Relaxed structures from a DFT study of these cases:
- bulk polar (Pca21) Hf0.5Zr0.5O2; ordered alloy, stress-free
- bulk fcc Pt; stress-free
- a shorted capacitor of polar (Pca21) Hf0.5Zr0.5O2 (111) between Pt(111) electrodes; 6 cation planes thick, ordered alloy, fcc Pt strained to fit the film, abrupt single-domain model

They can include metastable forms, forms that only their symmetry keeps from distorting, and reference structures, such as a clean host or a free molecule. Many lattices were held, and may come from another functional. Learned potentials proposed many of the starting structures, and made any amorphous part.

A periodic stack of film and electrode (12 Hf, 47 O, 35 Pt and 12 Zr atoms), relaxed in r2SCAN+rVV10 with its third lattice vector free:
106
Lattice="-3.4862 6.227 0 -7.2698 0 0 -2.4022 -3.1077 30.1223" pbc="T T T"
Zr -5.513 2.655 0.039
Hf -2.014 2.692 0.109
O -3.791 1.538 0.607
O -7.384 2.351 0.9
O -4.315 6.02 1.72
O -5.106 3.127 2.093
O -2.248 2.951 2.174
O -7.235 5.758 2.197
Hf -3.882 1.561 2.776
O -5.827 0.665 2.898
Zr -7.584 1.642 2.859
Hf -5.528 4.878 3.038
Zr -8.998 4.854 3.127
O -7.327 3.624 3.55
O -2.042 0.811 3.74
O -3.599 4.601 3.918
O -4.402 2 4.703
O -8.482 5.324 5.038
O -7.172 1.651 5.109
O -5.737 4.887 5.183
O -9.314 2.822 5.722
Hf -7.352 3.653 5.766
Zr -3.855 3.749 5.841
Zr -1.767 0.709 5.918
Hf -5.517 0.792 6.068
O -7.323 -0.464 6.473
O -5.573 2.878 6.779
O -3.568 0.515 6.862
O -7.927 4.155 7.646
O -8.443 1.271 7.911
O -3.392 3.77 8.034
O -5.71 0.757 8.179
O -5.534 4.946 8.646
Hf -7.384 -0.432 8.693
Zr -3.859 -0.367 8.812
Zr -5.242 2.831 8.903
Hf -9.002 2.898 8.995
O -3.518 1.651 9.426
O -9.08 4.988 9.743
O -7.054 2.658 9.818
O -7.961 0.074 10.581
O -4.623 3.426 10.835
O -3.386 -0.363 10.98
O -9.181 2.87 11.135
O -5.534 0.834 11.591
Hf -3.59 1.686 11.624
Zr -7.359 1.743 11.747
Zr -8.718 4.929 11.847
Hf -1.712 -1.22 11.98
O -6.956 3.762 12.403
O -9.111 0.88 12.716
O -10.52 4.838 12.776
O -4.265 2.329 13.407
O -4.511 -0.647 13.766
O -6.933 1.753 13.899
O -1.885 -1.203 14.147
O -8.973 3.07 14.456
Hf -7.078 3.819 14.586
Zr -8.67 0.821 14.803
Hf -5.231 0.912 14.788
Zr -10.842 3.822 14.755
O -6.867 -0.334 15.268
O -3.311 1.201 15.495
O -5.394 2.922 15.545
Pt -4.082 -1.663 17.275
Pt -8.135 1.924 17.428
Pt -8.758 -0.757 17.525
Pt -6.151 0.058 17.485
Pt -10.171 3.695 17.531
Pt -3.464 1.019 17.56
Pt -5.548 2.821 17.61
Pt -5.127 -0.777 19.906
Pt -9.79 0.119 19.94
Pt -7.167 0.99 19.924
Pt -4.551 1.899 19.921
Pt -6.584 3.669 19.928
Pt -7.737 -1.668 19.98
Pt -9.179 2.781 19.964
Pt -4.123 -1.663 22.28
Pt -8.796 -0.759 22.332
Pt -6.144 0.098 22.347
Pt -10.806 1.014 22.293
Pt -8.156 1.879 22.316
Pt -5.551 2.775 22.33
Pt -10.22 3.674 22.342
Pt -3.101 -2.535 24.661
Pt -7.765 -1.648 24.707
Pt -5.117 -0.785 24.731
Pt -9.776 0.131 24.734
Pt -7.157 1.01 24.685
Pt -4.537 1.887 24.689
Pt -9.214 2.799 24.675
Pt -6.738 -2.49 27.139
Pt -4.137 -1.641 27.09
Pt -6.17 0.186 27.127
Pt -10.803 1.041 27.105
Pt -8.191 1.927 27.07
Pt -5.56 2.86 27.102
Pt -8.736 -0.728 27.266
O -4.252 -2.174 29.255
O -10.792 1.099 29.298
Zr -9.804 2.855 29.633
O -6.064 0.684 29.736
Hf -6.355 2.66 29.858
O -8.308 -2.706 30.029
O -8.297 1.595 30.079
